Relaxed structures: Fm-3m TbTe(100) on Fm-3m LaSe(100)

1 cell of TbTe(100) on 1 of LaSe(100), with [01-1] along [011]; the film is strained by −1.0% and −1.0% in the plane and +0.4% along its normal. The learned potential PET-MAD placed the film on the substrate, for up to three pairs of terminations. DFT then relaxed up to 6 Å on each side of the interface, with the rest of the substrate held and the rest of the film rigid, and the same atoms of each slab alone.

The interface (4 La, 4 Se, 4 Tb and 4 Te atoms), relaxed in r2SCAN+rVV10:
16
Lattice="4.3016 0 0 0 4.3016 0 0 0 35.84" pbc="T T F"
Se 4.301 0.008 6.917
La 2.149 2.159 7.21
La 4.301 0.003 10.067
Se 2.15 2.154 10.111
Se 0 0.001 13.093
La 2.151 2.152 13.111
La 0.002 0 16.098
Se 2.153 2.151 16.16
Tb 2.155 2.15 19.021
Te 0.004 4.301 19.271
Tb 0.007 0.003 22.261
Te 2.158 2.153 22.313
Te 0.006 0.001 25.242
Tb 2.156 2.148 25.799
Tb 0.005 0.001 28.205
Te 2.156 2.151 28.909

The slab of Fm-3m LaSe(100) alone (4 La and 4 Se atoms), relaxed in r2SCAN+rVV10:
8
Lattice="4.3016 0 0 0 4.3016 0 0 0 22.4" pbc="T T F"
Se 4.301 0.008 6.518
La 2.149 2.159 6.811
La 4.301 0.003 9.668
Se 2.15 2.154 9.713
Se 4.298 0.001 12.671
La 2.147 2.152 12.734
La 4.294 0.002 15.566
Se 2.143 2.153 15.898

The strained slab of Fm-3m TbTe(100) alone (4 Tb and 4 Te atoms), relaxed in r2SCAN+rVV10:
8
Lattice="4.3016 0 0 0 4.3016 0 0 0 24" pbc="T T F"
Te 0.001 4.286 6.964
Tb 2.152 2.135 7.714
Tb 0.001 4.286 10.09
Te 2.151 2.135 10.726
Te 4.3 4.292 13.359
Tb 2.149 2.138 13.916
Tb 4.299 4.292 16.322
Te 2.148 2.141 17.026
